Relaxed surfaces of Ti10Ge3Si3 (P-62m)

Miller indices refer to the conventional cell with roughly a = 7.5 Å, c = 5.2 Å. A slab's termination, or an adsorbate's site, needn't be the most stable one. Unless it was free, the lattice is the bulk crystal's, which may come from another functional.

A (11-22) slab (15 Ge, 15 Si and 50 Ti atoms), relaxed in r2SCAN with the first 22 atoms held:
80
Lattice="9.0976 0 0 0 12.984 0 0 0 24.3873" pbc="T T F"
Ti 0.605 4.867 10.606
Ti 0.605 8.117 10.606
Si 5.067 6.492 10.666
Ge 8.261 0 11.597
Ti 3.605 1.632 11.671
Ti 3.605 11.352 11.671
Ge 7.72 3.949 11.969
Ge 7.72 9.035 11.969
Ti 0.572 2.164 12.214
Ti 5.101 4.328 12.185
Ti 2.846 6.492 12.193
Ti 7.384 6.492 12.2
Ti 5.101 8.656 12.185
Ti 0.572 10.82 12.214
Si 2.494 3.966 12.435
Si 2.494 9.018 12.435
Ti 6.614 1.625 12.73
Ti 6.614 11.359 12.73
Si 1.978 0 12.79
Ge 5.173 6.492 13.721
Ti 0.516 4.86 13.795
Ti 0.516 8.124 13.795
Ge 5.356 0 7.424
Ge 4.669 3.948 7.604
Ge 4.669 9.036 7.604
Ti 0.745 1.641 7.697
Ti 0.745 11.343 7.697
Ti 6.582 2.235 7.884
Ti 2.096 4.274 7.894
Ti 2.096 8.71 7.894
Ti 6.582 10.749 7.884
Si 8.647 3.927 8.097
Ti 4.559 6.492 8.139
Si 8.647 9.057 8.097
Si 8.008 0 8.409
Ti 8.788 6.492 8.404
Ti 3.695 1.625 8.544
Ti 3.695 11.359 8.544
Ge 2.194 6.492 9.309
Ti 6.659 4.836 9.525
Ti 6.659 8.148 9.525
Ge 1.729 2.564 9.903
Ge 1.729 10.42 9.903
Ti 1.371 0 10.044
Ti 8.17 2.129 10.007
Ti 8.17 10.855 10.007
Ti 5.879 0 10.108
Ti 3.641 4.366 10.079
Ti 3.641 8.618 10.079
Si 5.568 2.528 10.3
Si 5.568 10.456 10.3
Ge 4.632 2.55 14.105
Ge 4.632 10.434 14.105
Ti 4.324 0 14.276
Ti 6.606 4.361 14.323
Ti 6.606 8.623 14.323
Ti 8.854 0 14.355
Ti 2.013 2.13 14.381
Ti 2.013 10.854 14.381
Si 8.491 2.551 14.504
Si 8.491 10.433 14.504
Ti 3.537 4.855 14.895
Ti 3.537 8.129 14.895
Si 8.043 6.492 15.016
Ti 6.548 1.636 15.853
Ti 6.548 11.348 15.853
Ti 1.354 6.492 16.009
Ge 2.221 0 16.064
Ti 5.775 6.492 16.271
Ge 1.579 3.923 16.401
Ge 1.579 9.061 16.401
Ti 8.08 4.302 16.456
Ti 8.08 8.682 16.456
Ti 3.66 2.235 16.56
Ti 3.66 10.749 16.56
Ti 0.297 1.632 16.694
Si 5.541 3.95 16.707
Si 5.541 9.034 16.707
Ti 0.297 11.352 16.694
Si 4.889 0 16.901

A (21-31) slab (15 Ge, 15 Si and 50 Ti atoms), relaxed in r2SCAN with the first 24 atoms held:
80
Lattice="9.0976 0 0 2.7529 12.4459 0 0 0 25.1557" pbc="T T F"
Ti 9.67 7.483 10.736
Ti 2.237 0.505 10.92
Ti 8.022 12.211 11.09
Si 6.784 4.026 11.159
Ge 9.599 5.043 11.781
Ti 11.11 9.27 11.829
Ti 5.068 8.549 12.02
Ti 6.749 1.602 12.213
Si 9.356 1.199 12.391
Si 6.1 11.082 12.513
Ge 4.13 1.588 12.649
Ti 2.148 3.23 12.577
Ti 2.828 6.347 12.578
Ti 7.387 6.341 12.574
Ti 8.078 9.455 12.565
Ge 9.972 11.488 12.741
Ti 3.493 11.107 12.952
Ti 5.158 4.129 13.135
Ti 8.19 3.389 13.306
Si 9.705 7.65 13.375
Ti 2.18 0.448 14.044
Ge 3.422 8.667 13.997
Ti 7.989 12.172 14.235
Ti 9.67 5.225 14.429
Ge 6.564 10.453 7.378
Ti 5.271 1.75 7.472
Ti 8.424 1.316 7.784
Ti 3.748 6.468 7.827
Si 6.339 6.534 8.039
Si 9.238 3.725 8.082
Ge 3.976 3.944 8.152
Ge 10.28 6.894 8.174
Ti 4.297 11.627 8.2
Ti 8.886 11.587 8.223
Ti 8.186 8.539 8.266
Ti 2.024 2.074 8.535
Ti 6.628 3.868 8.458
Ti 5.057 8.645 8.746
Ti 2.103 9.371 8.772
Si 3.833 0.264 8.913
Ti 8.224 5.634 9.514
Ge 6.689 1.452 9.6
Ti 2.082 4.9 9.704
Ti 6.595 10.369 10.04
Si 3.15 7.423 10.225
Si 9.218 10.047 10.195
Ti 5.069 5.755 10.325
Ti 11.13 12.089 10.33
Ti 4.438 2.677 10.375
Ti 8.968 2.737 10.432
Ge 3.978 10.406 10.426
Ge 6.986 7.793 10.488
Si 6.256 2.28 14.727
Si 3.241 4.893 14.653
Ti 10.324 9.943 14.747
Ti 5.76 10.025 14.75
Ti 8.19 0.607 14.811
Ti 5.142 6.925 14.835
Ge 7.065 5.239 14.93
Ge 0.994 2.631 14.955
Ti 3.65 2.34 15.108
Ti 8.143 7.787 15.432
Si 3.513 11.253 15.543
Ti 1.983 7.02 15.638
Ge 6.374 12.417 16.276
Ti 8.077 3.292 16.428
Ti 5.148 4.008 16.41
Ti 8.139 10.538 16.632
Ti 3.593 8.839 16.689
Ti 5.93 1.141 16.935
Ti 2.044 4.173 16.871
Si 9.019 5.772 16.908
Si 6.196 8.72 16.877
Ti 1.301 1.074 16.968
Ge 3.889 6.168 17.202
Ge 10.058 8.925 17.159
Ti 10.92 11.391 17.331
Ti 6.499 6.247 17.356
Si 3.62 2.287 17.707
Ti 4.869 10.868 17.668

A (10-10) slab (6 Ge, 6 Si and 20 Ti atoms), relaxed in r2SCAN:
32
Lattice="5.1547 0 0 0 7.4963 0 0 0 26.278" pbc="T T F"
Ge 0 2.273 7.303
Si 2.577 5.242 7.384
Ti 1.304 0.004 7.737
Ti 3.851 0.004 7.737
Ti 0 4.694 8.192
Ti 2.577 2.818 8.252
Si 2.577 0.855 9.876
Ti 0 1.882 9.901
Ti 2.577 5.628 9.932
Ge 0 6.653 9.871
Ti 2.577 2.806 11.528
Ti 0 4.673 11.517
Ti 1.306 7.486 12.039
Ti 3.849 7.486 12.039
Ge 0 2.274 12.44
Si 2.577 5.193 12.428
Ge 0 6.022 13.838
Si 2.577 1.445 13.85
Ti 1.306 3.738 14.239
Ti 3.849 3.738 14.239
Ti 2.577 6.554 14.75
Ti 0 0.925 14.761
Ti 2.577 1.879 16.346
Ge 0 2.905 16.407
Si 2.577 4.603 16.402
Ti 0 5.63 16.378
Ti 2.577 6.566 18.026
Ti 0 0.945 18.086
Ti 1.304 3.752 18.541
Ti 3.851 3.752 18.541
Si 2.577 1.493 18.894
Ge 0 6.021 18.975

A (10-12) slab (15 Ge, 15 Si and 50 Ti atoms), relaxed in r2SCAN:
80
Lattice="7.4963 0 0 0 13.9698 0 0 0 26.1586" pbc="T T F"
Ge 5.206 10.257 7.431
Si 6.064 3.197 7.487
Ti 0.07 5.25 7.828
Ti 3.621 12.254 7.868
Ge 0.856 7.805 8.044
Ti 0.758 2.23 8.116
Ti 2.951 9.32 8.09
Si 2.89 0.827 8.184
Ti 5.555 0.954 8.464
Ti 3.698 3.28 8.542
Ti 5.704 7.995 8.474
Ti 0.072 10.287 8.603
Ge 5.2 5.487 9.004
Ti 2.803 6.433 9.088
Si 6.018 12.443 9.057
Ti 0.944 13.34 9.051
Ge 1.491 4.224 9.704
Si 2.276 11.194 9.756
Ti 6.569 3.4 10.163
Ti 7.469 6.38 10.239
Ti 4.656 10.359 10.164
Ti 3.786 13.328 10.234
Ti 1.882 1.877 10.727
Ge 4.542 1.906 10.707
Ti 1.846 8.851 10.686
Si 6.679 8.894 10.709
Ti 7.471 11.373 11.029
Ti 3.773 4.409 11.051
Ti 4.685 7.365 11.242
Ti 6.581 0.404 11.253
Si 2.283 6.534 11.649
Ge 1.487 13.488 11.658
Si 6.042 5.208 12.145
Ge 5.225 12.213 12.159
Ti 0.95 4.361 12.47
Ti 2.819 11.327 12.493
Ti 3.759 0.366 12.697
Ti 7.494 7.334 12.652
Si 2.94 2.853 13.079
Ti 5.62 2.853 13.079
Ge 0.795 9.838 13.079
Ti 5.631 9.838 13.079
Ti 3.759 5.341 13.462
Ti 7.494 12.342 13.506
Ti 0.95 1.345 13.688
Ti 2.819 8.349 13.665
Si 6.042 0.498 14.014
Ge 5.225 7.463 14
Ge 1.487 6.188 14.501
Si 2.283 13.142 14.51
Ti 6.581 5.302 14.905
Ti 4.685 12.311 14.916
Ti 3.773 1.297 15.107
Ti 7.471 8.303 15.13
Ti 1.882 3.829 15.431
Si 6.679 10.782 15.45
Ge 4.542 3.801 15.452
Ti 1.846 10.825 15.472
Ti 3.786 6.348 15.925
Ti 7.469 13.296 15.92
Ti 6.569 2.306 15.996
Ti 4.656 9.317 15.994
Si 2.276 8.482 16.403
Ge 1.491 1.482 16.454
Ti 0.944 6.336 17.108
Si 6.018 7.233 17.102
Ti 2.803 13.243 17.07
Ge 5.2 0.219 17.155
Ti 3.698 2.426 17.617
Ti 0.072 9.389 17.556
Ti 5.555 4.752 17.695
Ti 5.704 11.681 17.685
Ti 0.758 3.476 18.043
Si 2.89 4.879 17.974
Ti 2.951 10.356 18.069
Ge 0.856 11.871 18.114
Ti 0.07 0.456 18.331
Ti 3.621 7.422 18.291
Si 6.064 2.509 18.672
Ge 5.206 9.419 18.728

A (11-21) slab (12 Ge, 12 Si and 40 Ti atoms), relaxed in r2SCAN with the first 23 atoms held:
64
Lattice="9.0976 0 0 -0.1678 9.096 0 0 0 26.5058" pbc="T T F"
Ti 5.068 5.163 11.242
Ti 8.157 1.361 11.998
Ti 5.101 2.107 11.988
Ti 2.013 5.139 11.988
Ti 8.078 5.899 12.003
Ti 1.21 8.181 11.998
Ti 5.749 8.186 12.003
Ti 2.069 2.108 12.748
Si 3.696 0.159 13.093
Si 0.091 3.698 13.093
Ge 3.963 4.036 13.413
Ti 6.582 3.615 13.525
Ti 3.493 6.647 13.525
Si 6.1 6.214 13.599
Ge 6.51 0.994 13.944
Ge 0.874 6.527 13.944
Ti 7.989 8.138 14.274
Ti 4.299 2.06 15.029
Ti 8.837 2.065 15.034
Ti 1.98 4.336 15.029
Ti 8.022 5.082 15.02
Ti 4.933 8.114 15.02
Ti 1.901 8.874 15.034
Ge 6.847 6.975 7.296
Ti 6.789 0.374 7.441
Ti 0.248 6.795 7.441
Si 0.301 0.307 7.659
Ge 4.246 0.617 7.88
Ge 0.539 4.257 7.88
Ti 2.181 2.221 8.341
Ti 8.159 2.212 8.865
Ti 2.061 8.198 8.865
Ti 5.186 2.923 9.028
Ti 2.827 5.239 9.028
Ti 7.393 5.227 9.039
Ti 5.089 7.488 9.039
Ti 7.99 8.138 9.761
Si 6.24 0.723 10.012
Si 0.608 6.252 10.012
Ge 0.977 0.996 10.332
Ti 3.62 0.64 10.501
Ti 0.573 3.631 10.501
Si 3.199 3.259 10.563
Ge 7.052 3.54 10.909
Ge 3.41 7.116 10.909
Ti 4.949 5.041 15.847
Si 6.649 3.143 16.151
Si 3.019 6.706 16.151
Ge 6.85 6.977 16.411
Ti 6.631 0.528 16.526
Ti 0.406 6.64 16.526
Si 0.173 0.176 16.713
Ti 2.028 2.065 16.899
Ge 3.997 0.407 17.042
Ge 0.334 4.004 17.042
Ti 5.051 2.689 18.007
Ti 7.236 5.04 18.036
Ti 2.595 5.1 18.007
Ti 4.905 7.327 18.036
Ti 8.042 2.022 18.112
Ti 1.873 8.078 18.112
Ti 7.873 8.019 18.624
Si 6.156 0.557 19.107
Si 0.443 6.166 19.107

A (21-32) slab (18 Ge, 18 Si and 60 Ti atoms), relaxed in r2SCAN with the first 36 atoms held:
96
Lattice="9.0976 0 0 3.2562 15.516 0 0 0 25.7526" pbc="T T F"
Ge 8.056 6.337 10.904
Ti 4.631 1.743 11.096
Ti 9.19 1.747 11.102
Si 9.006 12.649 11.294
Ti 6.95 3.976 11.541
Ti 10.038 7.852 11.542
Ge 2.587 9.832 11.6
Ti 10.006 4.71 11.677
Ti 11.614 12.484 11.701
Ge 5.135 12.919 11.674
Ti 3.996 7.683 12.269
Si 12.095 15.018 12.282
Ti 5.604 15.457 12.294
Si 2.314 2.584 12.38
Ti 3.94 4.562 12.422
Ti 7.028 8.425 12.432
Ge 8.223 15.258 12.681
Ti 4.799 10.664 12.873
Ti 9.358 10.668 12.879
Si 5.918 6.054 13.071
Ti 6.95 1.257 13.32
Ti 7.118 12.897 13.318
Ge 8.596 3.236 13.378
Ti 8.525 5.888 13.479
Ge 2.046 6.323 13.451
Ti 10.173 13.63 13.454
Ti 0.908 1.088 14.046
Si 9.006 8.422 14.059
Ti 2.516 8.862 14.071
Ti 3.94 1.83 14.209
Si 2.481 11.504 14.157
Ti 4.108 13.482 14.199
Ge 5.135 8.663 14.459
Ti 1.71 4.069 14.65
Ti 6.27 4.073 14.656
Si 6.086 14.975 14.848
Ge 1.945 3.992 7.313
Ti 6.173 15.041 7.794
Ge 5.539 7.482 7.979
Ti 0.844 1.758 8.141
Ti 3.848 2.312 8.091
Ti 5.721 10.076 8.117
Ge 8.191 10.486 8.118
Ti 3.756 5.589 8.207
Ti 6.981 5.334 8.677
Si 5.865 12.676 8.665
Ti 8.503 12.999 8.652
Si 5.213 0.221 8.755
Ti 9.989 6.023 8.926
Ge 11.096 12.901 9.105
Ti 6.902 2.089 9.363
Ti 3.216 8.335 9.388
Ti 7.689 8.35 9.392
Si 8.872 3.731 9.493
Ge 5.049 3.947 9.778
Ti 10.018 10.583 9.834
Ti 3.969 11.298 9.814
Ti 3.998 14.504 9.76
Ge 2.432 0.948 9.897
Ti 2.394 3.587 9.94
Ti 5.43 6.499 10.513
Ti 7.072 14.247 10.455
Si 2.804 6.126 10.56
Si 5.407 9.18 10.577
Ti 7.069 11.12 10.632
Ti 10.109 14.972 10.625
Ti 4.049 6.329 15.136
Ti 7.094 10.192 15.124
Ge 8.757 12.151 15.184
Ti 8.696 14.846 15.24
Ge 11.346 15.196 15.195
Ti 7.106 7.065 15.297
Ti 8.483 2.242 15.81
Si 5.848 1.868 15.907
Si 8.454 4.867 15.856
Ti 10.211 10.023 15.927
Ti 4.09 10.763 15.926
Ti 10.127 6.811 15.978
Ge 2.034 2.057 16.293
Ti 4.039 3.68 16.4
Ti 10.963 12.943 16.39
Ti 6.43 13.01 16.364
Si 3.069 8.413 16.586
Ti 4.194 15.269 16.846
Ti 3.97 0.44 17.046
Ge 5.662 5.605 17.077
Ti 5.612 8.364 17.129
Ge 8.31 8.648 17.174
Ti 7.061 0.278 17.545
Si 5.965 10.852 17.545
Ti 7.07 3.435 17.622
Ti 0.883 4.066 17.602
Ti 8.399 11.242 17.674
Si 8.636 13.816 17.682
Ti 8.03 6.216 17.961
Si 8.915 1.784 18.365

A (22-41) slab (18 Ge, 18 Si and 60 Ti atoms), relaxed in r2SCAN with the first 38 atoms held:
96
Lattice="12.7467 0 0 6.1339 11.1738 0 0 0 25.2028" pbc="T T F"
Ti 13.655 3.052 10.808
Si 16.307 6.716 10.764
Ti 9.246 10.501 10.808
Si 13.734 11.063 10.764
Ge 9.202 2.491 10.873
Ge 6.611 6.868 10.873
Ti 7.787 4.608 11.256
Ti 10.977 4.6 11.259
Ti 9.314 7.409 11.259
Si 5.396 3.194 11.353
Ti 5.226 0.578 11.7
Ti 3.021 4.303 11.7
Ge 2.828 1.674 12.017
Ti 0.434 0.257 12.125
Ti 9.991 0.257 12.134
Ti 5.033 8.634 12.134
Si 11.77 2.356 12.526
Si 7.729 9.183 12.526
Ti 7.282 1.795 12.569
Ge 13.371 4.958 12.634
Ti 5.077 5.519 12.569
Ge 10.78 9.335 12.634
Ti 11.956 7.076 13.017
Ti 15.146 7.067 13.02
Ti 13.483 9.876 13.02
Si 9.565 5.661 13.114
Ti 9.395 3.045 13.462
Ti 7.191 6.77 13.462
Ge 6.997 4.141 13.778
Ti 4.604 2.724 13.886
Ti 14.16 2.724 13.895
Ti 9.202 11.102 13.895
Si 5.764 0.477 14.287
Ti 11.451 4.262 14.33
Si 3.192 4.824 14.287
Ti 9.246 7.987 14.33
Ge 8.816 0.628 14.395
Ge 4.793 7.425 14.395
Ge 11.092 2.051 7.406
Ge 7.136 8.736 7.406
Ti 18.416 10.899 7.845
Ti 13.675 2.482 7.915
Si 16.048 9.498 7.906
Ti 8.756 10.793 7.915
Ti 15.449 6.964 8.253
Ti 13.539 10.191 8.253
Ge 13.062 7.73 8.469
Ti 9.476 3.777 8.685
Ti 7.87 6.489 8.685
Ti 9.429 0.64 8.947
Ti 5.098 7.957 8.947
Ge 5.104 0.128 8.971
Si 12.046 4.136 9.019
Ge 2.568 4.413 8.971
Ti 10.779 6.379 8.999
Si 9.422 8.57 9.019
Si 1.246 0.737 9.636
Ti 3.611 2.137 9.583
Ti 6.858 2.139 9.564
Ti 5.175 4.982 9.564
Ti 11.587 1.754 10.002
Ti 7.114 9.313 10.002
Ge 17.418 10.308 10.227
Ti 13.604 6.055 10.321
Ti 11.855 9.012 10.321
Ti 15.011 8.884 10.391
Ti 11.511 1.192 14.769
Ti 6.584 9.517 14.769
Ti 16.193 9.583 14.756
Si 13.841 8.192 14.913
Ti 13.571 5.587 15.162
Ti 11.428 9.207 15.162
Ge 11.143 6.595 15.518
Ti 7.208 2.351 15.631
Ti 5.529 5.187 15.631
Ti 8.798 5.207 15.56
Ti 1.338 0.792 16.071
Si 9.856 2.961 16.242
Ge 13.117 3.206 16.182
Ti 15.678 6.679 16.172
Si 7.338 7.215 16.242
Ge 9.123 9.956 16.182
Ti 13.399 10.53 16.172
Ti 4.64 0.863 16.463
Ti 2.99 3.652 16.463
Si 17.974 10.637 16.614
Ti 9.473 0.479 16.998
Ti 4.979 8.074 16.998
Ti 11.466 4.856 17.31
Ti 12.881 7.623 17.293
Ti 9.774 7.714 17.31
Ge 15.234 9.016 17.274
Ti 11.708 1.739 17.644
Ti 7.159 9.427 17.644
Si 14.022 5.295 17.707
Si 11.389 9.743 17.707

A (22-41) slab (18 Ge, 18 Si and 60 Ti atoms), relaxed in r2SCAN with the first 38 atoms held:
96
Lattice="12.7467 0 0 6.1339 11.1738 0 0 0 25.2677" pbc="T T F"
Si 5.764 0.477 10.829
Si 3.192 4.824 10.829
Ge 8.816 0.628 10.938
Ti 11.451 4.262 10.873
Ge 4.793 7.425 10.938
Ti 9.246 7.987 10.873
Ti 11.519 1.17 11.324
Ti 6.568 9.534 11.324
Ti 16.125 9.543 11.321
Si 13.734 8.128 11.418
Ti 13.564 5.513 11.765
Ti 11.36 9.237 11.765
Ge 11.166 6.608 12.082
Ti 7.237 2.395 12.199
Ti 5.582 5.192 12.199
Ti 8.773 5.192 12.19
Si 9.933 2.944 12.591
Ti 15.62 6.729 12.634
Si 7.361 7.291 12.591
Ti 13.415 10.454 12.634
Ge 12.985 3.096 12.699
Ge 8.962 9.893 12.699
Ti 1.413 0.836 13.082
Ti 4.604 0.828 13.085
Ti 2.941 3.637 13.085
Si 17.903 10.595 13.179
Ti 9.395 0.531 13.527
Ti 4.986 7.98 13.527
Ge 15.336 9.076 13.843
Ti 11.406 4.863 13.96
Ti 9.751 7.659 13.96
Ti 12.942 7.659 13.951
Ti 11.451 1.748 14.395
Si 14.103 5.411 14.352
Ti 7.042 9.197 14.395
Si 11.53 9.758 14.352
Ge 6.997 1.186 14.46
Ge 4.407 5.563 14.46
Ge 6.692 7.022 7.434
Ge 9.347 2.479 7.472
Ti 8.98 10.307 7.537
Ti 7.896 4.645 7.918
Si 5.526 3.294 7.97
Ti 10.967 4.533 7.982
Ti 9.237 7.362 7.967
Ti 4.955 0.756 8.307
Ti 3.022 3.932 8.325
Ge 2.455 1.468 8.422
Ti 5.025 8.701 8.742
Ti 10.071 0.249 8.751
Ge 10.946 9.296 8.877
Ti 7.3 1.736 9.022
Ge 13.46 5.041 9.039
Ti 5.014 5.6 9.003
Ti 0.249 0.135 9.118
Si 11.641 2.329 9.089
Si 7.598 9.04 9.084
Ti 11.96 7.044 9.643
Ti 15.197 7.074 9.635
Ti 13.5 9.917 9.627
Si 9.596 5.664 9.71
Ti 9.321 3.079 10.069
Ti 7.185 6.683 10.055
Ge 6.871 4.074 10.29
Ti 4.479 2.658 10.44
Ti 14.091 2.748 10.39
Ti 9.185 11.013 10.409
Ti 7.113 6.205 14.841
Ti 8.829 3.276 14.863
Ti 5.703 3.369 14.861
Si 3.32 1.957 14.986
Ti 13.64 2.967 15.212
Ti 9.169 10.535 15.224
Ge 0.6 0.361 15.567
Ti 17.118 10.162 15.631
Ti 15.534 7.274 15.699
Ti 13.843 10.113 15.695
Si 9.495 0.993 16.17
Ti 9.827 5.827 16.167
Ge 8.709 8.165 16.25
Ti 5.161 0.405 16.277
Ge 11.273 3.672 16.272
Ti 2.856 4.279 16.26
Si 5.406 7.912 16.324
Ti 12.919 5.779 16.513
Ti 11.321 8.568 16.528
Si 7.601 4.546 16.702
Ti 7.227 2.079 16.987
Ti 5.181 5.327 17.017
Ti 2.319 1.399 17.361
Ti 11.95 1.438 17.35
Ge 4.691 2.737 17.394
Ti 7.03 9.828 17.375
Si 13.575 3.496 17.744
Ti 7.249 6.799 17.737
Si 9.594 10.237 17.778
